Relaxed structures: Fd-3m SrPd2(100) on P-43m Cu3NbSe4(100)

2 cells of SrPd2(100) on 2 of Cu3NbSe4(100), with [010] along [011]; the film is strained by +1.5% and +1.5% in the plane and −1.8% along its normal. The learned potential PET-MAD placed the film on the substrate, for up to three pairs of terminations. DFT then relaxed up to 6 Å on each side of the interface, with the rest of the substrate held and the rest of the film rigid, and the same atoms of each slab alone.

The interface (24 Cu, 8 Nb, 24 Pd, 32 Se and 12 Sr atoms), relaxed in r2SCAN+rVV10:
100
Lattice="5.6223 5.6223 0 -5.6223 5.6223 0 0 0 46.08" pbc="T T F"
Cu 2.804 2.813 6.506
Se 1.373 1.376 7.642
Se -1.383 4.239 7.621
Se 1.382 7.003 7.618
Se -1.377 9.865 7.64
Cu -0.012 2.856 9.043
Cu -2.77 5.608 9.041
Cu 2.76 5.633 9.043
Cu 0.01 8.381 9.042
Nb 2.81 8.432 8.952
Nb 2.809 2.81 9.091
Se 4.21 7.029 10.412
Se 1.406 9.831 10.413
Se 1.393 4.223 10.478
Se -1.401 7.014 10.476
Cu -2.811 2.811 11.835
Cu 2.811 2.811 11.835
Se 1.397 1.397 13.232
Se -1.397 4.226 13.232
Se 4.226 4.226 13.232
Se 1.397 7.019 13.232
Nb -2.811 2.811 14.646
Cu 0 2.811 14.646
Nb 2.811 2.811 14.646
Cu -2.811 5.622 14.646
Cu 2.811 5.622 14.646
Cu 0 8.433 14.646
Se -1.397 1.397 16.06
Se -4.226 4.226 16.06
Se 1.397 4.226 16.06
Se -1.397 7.019 16.06
Cu -2.811 2.811 17.457
Cu 2.811 2.811 17.457
Se 1.397 1.397 18.854
Se -1.397 4.226 18.854
Se 4.226 4.226 18.854
Se 1.397 7.019 18.854
Nb -2.811 2.811 20.268
Cu 0 2.811 20.268
Nb 2.811 2.811 20.268
Cu -2.811 5.622 20.268
Cu 2.811 5.622 20.268
Cu 0 8.433 20.268
Se -1.397 1.397 21.683
Se -4.226 4.226 21.683
Se 1.397 4.226 21.683
Se -1.397 7.019 21.683
Cu -2.809 8.414 23.078
Cu 2.797 8.435 23.061
Se -1.451 4.26 24.413
Se -4.19 7.026 24.446
Se 1.369 7.035 24.401
Se -1.39 9.775 24.445
Cu 0.016 2.886 25.678
Cu 2.81 5.625 25.669
Cu -0.021 8.364 25.829
Cu -2.771 5.658 25.853
Nb 2.815 8.423 25.882
Nb 2.795 2.836 25.958
Se -1.236 1.28 26.968
Se 1.257 4.358 27.162
Se 1.324 9.877 27.196
Se -1.393 7.007 27.329
Pd -2.756 3.27 28.876
Pd 2.873 3.675 28.917
Pd -0.06 3.344 29.077
Cu 4.179 6.112 29.066
Pd -0.074 9.371 29.17
Sr -3.847 6.388 29.488
Sr 1 6.385 29.577
Pd -1.51 4.882 30.923
Pd -1.521 2.106 31.011
Pd -1.489 7.797 30.96
Pd 4.046 4.908 31.134
Sr 1.304 3.52 31.819
Sr 1.333 9.201 31.836
Pd -2.926 6.338 32.797
Pd -0.098 6.326 32.805
Pd -0.095 0.714 32.859
Pd 2.668 6.358 32.865
Sr -1.5 3.535 33.805
Sr -1.506 9.107 33.838
Pd 1.299 2.117 34.755
Pd -4.323 4.926 34.755
Pd 1.299 4.926 34.755
Pd 1.299 7.74 34.755
Sr -1.516 6.334 35.679
Sr 4.106 6.334 35.679
Pd -2.931 3.521 36.71
Pd -0.093 3.522 36.71
Pd 2.691 3.522 36.71
Pd -0.093 9.144 36.71
Sr -4.329 6.328 37.531
Sr 1.294 6.328 37.531
Pd -1.51 2.069 38.553
Pd -1.51 4.975 38.556
Pd 4.112 4.975 38.556
Pd -1.51 7.692 38.553
Sr 1.302 3.517 39.617
Sr 1.302 9.139 39.617

The strained slab of Fd-3m SrPd2(100) alone (24 Pd and 12 Sr atoms), relaxed in r2SCAN+rVV10:
36
Lattice="5.6223 5.6223 0 -5.6223 5.6223 0 0 0 24" pbc="T T F"
Pd -2.936 3.518 6.795
Pd -0.092 3.517 6.79
Pd 2.685 3.518 6.794
Pd -0.092 9.141 6.791
Sr 1.292 6.332 7.143
Sr -4.328 6.333 7.156
Pd -1.513 2.098 8.597
Pd -1.512 4.946 8.595
Pd 4.106 4.945 8.595
Pd -1.512 7.721 8.597
Sr 1.295 3.526 9.448
Sr 1.296 9.141 9.449
Pd -0.082 0.709 10.424
Pd -2.944 6.333 10.427
Pd -0.085 6.332 10.428
Pd 2.676 6.334 10.425
Sr -1.514 3.522 11.359
Sr -1.515 9.144 11.359
Pd 1.297 2.116 12.348
Pd -4.325 4.925 12.349
Pd 1.298 4.924 12.349
Pd 1.297 7.738 12.348
Sr -1.518 6.333 13.272
Sr 4.105 6.333 13.272
Pd -2.933 3.52 14.303
Pd -0.095 3.521 14.303
Pd 2.689 3.52 14.303
Pd -0.095 9.143 14.303
Sr -4.33 6.327 15.124
Sr 1.292 6.327 15.124
Pd -1.512 2.068 16.147
Pd -1.512 4.974 16.15
Pd 4.111 4.974 16.15
Pd -1.512 7.69 16.147
Sr 1.301 3.516 17.21
Sr 1.301 9.138 17.21

The interface (24 Cu, 8 Nb, 24 Pd, 32 Se and 12 Sr atoms), relaxed in r2SCAN+rVV10:
100
Lattice="5.6223 5.6223 0 -5.6223 5.6223 0 0 0 46.08" pbc="T T F"
Cu 2.804 2.813 6.652
Se 1.373 1.376 7.787
Se -1.383 4.239 7.766
Se 1.382 7.003 7.763
Se -1.377 9.865 7.786
Nb 2.81 8.432 9.097
Nb 2.809 2.81 9.236
Cu -0.012 2.856 9.188
Cu -2.77 5.608 9.186
Cu 2.76 5.633 9.188
Cu 0.01 8.381 9.188
Se 1.393 4.223 10.623
Se -1.401 7.014 10.621
Se 4.21 7.029 10.558
Se 1.406 9.831 10.558
Cu -2.811 2.811 11.98
Cu 2.811 2.811 11.98
Se 1.397 1.397 13.377
Se -1.397 4.226 13.377
Se 4.226 4.226 13.377
Se 1.397 7.019 13.377
Nb -2.811 2.811 14.791
Cu 0 2.811 14.791
Nb 2.811 2.811 14.791
Cu -2.811 5.622 14.791
Cu 2.811 5.622 14.791
Cu 0 8.433 14.791
Se -1.397 1.397 16.206
Se -4.226 4.226 16.206
Se 1.397 4.226 16.206
Se -1.397 7.019 16.206
Cu -2.811 2.811 17.603
Cu 2.811 2.811 17.603
Se 1.397 1.397 18.999
Se -1.397 4.226 18.999
Se 4.226 4.226 18.999
Se 1.397 7.019 18.999
Nb -2.811 2.811 20.414
Cu 0 2.811 20.414
Nb 2.811 2.811 20.414
Cu -2.811 5.622 20.414
Cu 2.811 5.622 20.414
Cu 0 8.433 20.414
Se -1.397 1.397 21.828
Se -4.226 4.226 21.828
Se 1.397 4.226 21.828
Se -1.397 7.019 21.828
Cu -2.802 2.812 23.201
Cu 2.826 2.83 23.205
Se -1.32 4.211 24.538
Se 1.4 1.403 24.575
Se 4.233 4.239 24.62
Se 1.393 7.021 24.592
Cu -2.676 5.657 25.859
Nb -2.8 2.824 25.971
Cu 0.004 2.807 26.008
Cu 2.763 5.614 26.018
Nb -2.821 8.42 25.998
Cu -0.006 8.384 26.037
Se -4.212 4.402 27.355
Se -1.431 1.436 27.48
Se 1.45 4.206 27.545
Se -1.474 7.044 27.533
Cu 1.511 7.948 28.46
Sr -1.314 4.247 29.017
Sr -1.261 9.858 29.009
Pd 3.024 6.948 30.14
Pd -2.617 6.952 30.105
Pd 0.222 1.354 30.169
Pd 0.179 6.986 30.27
Sr 1.544 4.159 31.082
Sr -4.083 4.164 31.157
Pd -1.223 2.747 32.022
Pd -1.278 5.525 32.032
Pd 4.406 5.529 32.013
Pd -1.303 8.371 32.044
Sr 1.582 6.947 33.031
Sr -4.055 6.974 33.032
Pd -2.656 4.115 33.94
Pd 0.159 4.151 33.935
Pd 2.959 4.158 33.935
Pd 0.154 9.748 33.944
Sr -1.248 1.327 34.929
Sr -1.248 6.949 34.929
Pd 1.565 2.757 35.876
Pd -4.059 5.52 35.878
Pd 1.564 5.52 35.878
Pd 1.565 8.379 35.876
Sr -1.249 4.138 36.849
Sr -1.25 9.761 36.849
Pd 0.178 1.331 37.705
Pd -2.667 6.953 37.703
Pd 0.178 6.953 37.705
Pd 2.956 6.953 37.703
Sr -4.062 4.147 39.146
Sr 1.56 4.147 39.146
Pd -1.247 2.752 39.511
Pd -1.247 5.528 39.505
Pd 4.375 5.529 39.505
Pd -1.247 8.375 39.511

The strained slab of Fd-3m SrPd2(100) alone (24 Pd and 12 Sr atoms), relaxed in r2SCAN+rVV10:
36
Lattice="5.6223 5.6223 0 -5.6223 5.6223 0 0 0 24" pbc="T T F"
Sr -1.225 4.154 6.804
Sr -1.225 9.777 6.804
Pd 0.221 1.34 7.869
Pd -2.672 6.962 7.87
Pd 0.221 6.962 7.869
Pd 2.95 6.962 7.87
Sr -4.036 4.151 8.884
Sr 1.586 4.151 8.884
Pd -1.225 2.761 9.698
Pd -1.225 5.542 9.699
Pd 4.397 5.542 9.699
Pd -1.225 8.383 9.698
Sr -4.037 6.962 10.734
Sr 1.585 6.962 10.734
Pd -2.623 4.152 11.647
Pd 0.173 4.151 11.647
Pd 2.999 4.152 11.647
Pd 0.173 9.774 11.647
Sr -1.225 1.34 12.626
Sr -1.226 6.962 12.626
Pd 1.587 2.77 13.574
Pd -4.036 5.533 13.576
Pd 1.586 5.533 13.576
Pd 1.587 8.392 13.574
Sr -1.227 4.151 14.547
Sr -1.227 9.774 14.547
Pd 0.201 1.343 15.403
Pd -2.644 6.965 15.401
Pd 0.201 6.966 15.403
Pd 2.978 6.965 15.401
Sr -4.04 4.16 16.844
Sr 1.582 4.16 16.844
Pd -1.224 2.765 17.208
Pd -1.225 5.541 17.202
Pd 4.398 5.541 17.202
Pd -1.224 8.387 17.208

The interface (24 Cu, 8 Nb, 24 Pd, 32 Se and 12 Sr atoms), relaxed in r2SCAN+rVV10:
100
Lattice="5.6223 5.6223 0 -5.6223 5.6223 0 0 0 48" pbc="T T F"
Cu 2.804 2.813 7.42
Se -1.383 4.239 8.534
Se 1.382 7.003 8.531
Se 1.373 1.376 8.556
Se -1.377 9.865 8.554
Nb 2.81 8.432 9.866
Nb 2.809 2.81 10.005
Cu -0.012 2.856 9.957
Cu -2.77 5.608 9.955
Cu 2.76 5.633 9.957
Cu 0.01 8.381 9.956
Se 4.21 7.029 11.326
Se 1.406 9.831 11.326
Se 1.393 4.223 11.392
Se -1.401 7.014 11.39
Cu -2.811 2.811 12.749
Cu 2.811 2.811 12.749
Se 1.397 1.397 14.145
Se -1.397 4.226 14.145
Se 4.226 4.226 14.145
Se 1.397 7.019 14.145
Nb -2.811 2.811 15.56
Cu 0 2.811 15.56
Nb 2.811 2.811 15.56
Cu -2.811 5.622 15.56
Cu 2.811 5.622 15.56
Cu 0 8.433 15.56
Se -1.397 1.397 16.974
Se -4.226 4.226 16.974
Se 1.397 4.226 16.974
Se -1.397 7.019 16.974
Cu -2.811 2.811 18.371
Cu 2.811 2.811 18.371
Se 1.397 1.397 19.768
Se -1.397 4.226 19.768
Se 4.226 4.226 19.768
Se 1.397 7.019 19.768
Nb -2.811 2.811 21.182
Cu 0 2.811 21.182
Nb 2.811 2.811 21.182
Cu -2.811 5.622 21.182
Cu 2.811 5.622 21.182
Cu 0 8.433 21.182
Se -1.397 1.397 22.596
Se -4.226 4.226 22.596
Se 1.397 4.226 22.596
Se -1.397 7.019 22.596
Cu -2.801 2.8 23.994
Cu 2.811 2.833 23.972
Se 1.406 1.418 25.335
Se -1.383 4.22 25.349
Se 4.178 4.283 25.344
Se 1.475 6.947 25.36
Cu -0.05 8.33 26.544
Cu 0.01 2.832 26.725
Cu -2.74 5.662 26.711
Nb -2.799 8.425 26.777
Nb 2.794 8.444 26.81
Cu 2.839 5.626 26.907
Se 1.186 9.989 27.877
Se -1.339 1.496 28.242
Se -1.359 7.055 28.195
Se 1.475 4.058 28.365
Pd 1.87 6.201 29.477
Pd -3.736 5.99 29.61
Cu 1.822 8.713 29.721
Sr -1.093 10.068 30.068
Sr -1.026 4.574 30.164
Pd 0.384 1.778 31.407
Pd -2.432 7.417 31.448
Pd 0.365 7.472 31.415
Pd 3.206 7.497 31.441
Sr 1.79 4.626 32.297
Sr -3.869 4.649 32.396
Pd -0.991 3.256 33.278
Pd -0.998 6.026 33.271
Pd 4.59 6.025 33.26
Pd -1.033 8.879 33.279
Sr 1.792 1.863 34.241
Sr 1.798 7.456 34.238
Pd -2.422 4.659 35.194
Pd 0.39 4.659 35.194
Pd 3.201 4.659 35.194
Pd 0.39 10.281 35.194
Sr -1.018 1.814 36.16
Sr -1.018 7.436 36.16
Pd 1.796 3.292 37.128
Pd -3.825 6.067 37.099
Pd 1.797 6.067 37.099
Pd 1.796 8.915 37.128
Sr -1.019 4.595 38.057
Sr -1.019 10.217 38.057
Pd 0.384 1.88 38.946
Pd 0.384 7.502 38.946
Pd -2.419 7.505 38.951
Pd 3.203 7.505 38.951
Sr -3.83 4.73 40.242
Sr 1.792 4.73 40.242
Pd -1.015 6.011 40.634
Pd 4.607 6.011 40.634

The strained slab of Fd-3m SrPd2(100) alone (24 Pd and 12 Sr atoms), relaxed in r2SCAN+rVV10:
36
Lattice="5.6223 5.6223 0 -5.6223 5.6223 0 0 0 24" pbc="T T F"
Pd -3.814 6.012 6.538
Pd 1.795 6.011 6.538
Sr -1.009 4.672 6.981
Sr 4.612 4.735 6.983
Pd 0.4 1.865 8.242
Pd -2.411 7.486 8.24
Pd 0.393 7.486 8.24
Pd 3.204 7.487 8.242
Sr -3.821 4.604 9.14
Sr 1.802 4.604 9.141
Pd -1.009 3.275 10.077
Pd -1.009 6.037 10.067
Pd 4.613 6.04 10.07
Pd -1.009 8.899 10.075
Sr 1.804 1.832 11.049
Sr 1.8 7.455 11.049
Pd -2.414 4.656 12
Pd 0.397 4.656 12
Pd 3.208 4.656 12
Pd 0.397 10.278 12
Sr -1.011 1.81 12.965
Sr -1.011 7.432 12.965
Pd 1.803 3.289 13.934
Pd -3.818 6.064 13.905
Pd 1.804 6.064 13.905
Pd 1.803 8.911 13.934
Sr -1.012 4.591 14.863
Sr -1.012 10.213 14.863
Pd 0.392 1.876 15.751
Pd -2.412 7.501 15.757
Pd 0.391 7.499 15.751
Pd 3.211 7.502 15.757
Sr -3.823 4.726 17.047
Sr 1.799 4.726 17.047
Pd -1.008 6.007 17.44
Pd 4.614 6.007 17.44
